Relaxed structures: In0.3125Ga0.6875As0.75Sb0.25/AlAs0.3125Sb0.6875 on InP(001)

Each layer is strained to the substrate's lattice, and an alloy is one quasirandom cell.

A superlattice of the two layers (Al24As27Ga15In9Sb21), relaxed in r2SCAN:
96
Lattice="8.3226 0 0 0 8.3226 0 0 0 36.1179" pbc="T T T"
Ga 0.085 4.186 0.564
Ga 4.066 4.242 0.605
Ga 4.17 8.24 0.659
In 8.291 8.288 0.671
As 2.075 4.154 2.035
Sb 6.235 4.243 2.105
As 6.108 8.226 2.149
As 2.189 8.316 2.055
In 2.181 6.25 3.607
In 2.13 2.05 3.652
In 6.196 1.978 3.732
Ga 6.119 6.34 3.685
As 0.022 1.893 5.217
Sb 8.243 6.378 5.172
As 4.143 2.053 5.343
As 4.224 6.285 5.259
In 8.31 4.058 6.623
Ga 4.179 4.186 6.588
Ga 0.003 0.054 6.846
Ga 4.163 8.321 6.766
As 2.098 0.009 8.202
As 6.229 0.021 8.218
Sb 2.186 4.168 8.245
Sb 6.139 4.153 8.268
Ga 2.128 1.979 9.696
Ga 6.2 1.987 9.713
Ga 6.214 6.346 9.69
Ga 2.11 6.357 9.68
As 0 2.111 11.019
As 0.009 6.217 11.001
As 4.165 2.009 11.12
As 4.153 6.312 11.106
Ga 0.053 4.175 12.397
Ga 4.108 4.152 12.394
Ga 4.166 0.005 12.561
In 8.293 8.311 12.58
As 2.092 4.133 13.796
As 2.184 0.025 13.963
Sb 6.225 4.224 13.958
As 6.114 8.262 14.058
In 2.192 6.2 15.404
In 2.104 2.117 15.511
Ga 6.106 6.329 15.535
In 6.218 2.003 15.649
Sb 8.264 6.279 17
As 4.201 6.261 17.1
As 0.046 2.041 17.156
As 4.115 2.067 17.204
Al 8.309 4.102 18.463
Al 4.174 4.182 18.462
Al 0.107 0.05 18.604
Al 4.068 8.309 18.561
Sb 2.073 4.194 20.033
Sb 6.251 4.173 20.07
As 2.087 8.295 20.07
Sb 6.247 8.315 20.097
Al 2.009 1.994 21.492
Al 2.073 6.328 21.59
Al 6.346 2.101 21.652
Al 6.252 6.227 21.708
As 0.065 2.093 23.03
As 0.041 6.238 23.036
As 4.124 6.228 23.027
Sb 4.127 2.094 23.056
Al 0.021 0.002 24.378
Al 0.109 4.17 24.457
Al 4.155 8.211 24.471
Al 4.05 4.27 24.55
As 2.056 4.185 25.999
Sb 6.263 4.18 26.016
Sb 2.061 8.312 26.021
Sb 6.273 8.308 25.998
Al 2.077 2.195 27.478
Al 2.064 6.139 27.502
Al 6.244 2.064 27.599
Al 6.262 6.262 27.627
Sb 4.118 2.063 29.146
Sb 0.042 2.072 29.159
Sb 0.048 6.25 29.163
Sb 4.119 6.257 29.154
Al 0.006 4.173 30.726
Al 4.156 4.155 30.716
Al 4.031 0.002 30.814
Al 0.127 8.306 30.791
Sb 2.083 4.167 32.314
Sb 6.24 4.186 32.296
As 2.061 8.3 32.324
Sb 6.258 8.299 32.286
Al 1.988 1.977 33.775
Al 6.362 2.089 33.844
Al 2.09 6.327 33.839
Al 6.224 6.235 33.939
As 0.028 6.18 35.216
As 0.029 2.133 35.269
Sb 4.16 2.054 35.275
As 4.125 6.268 35.291
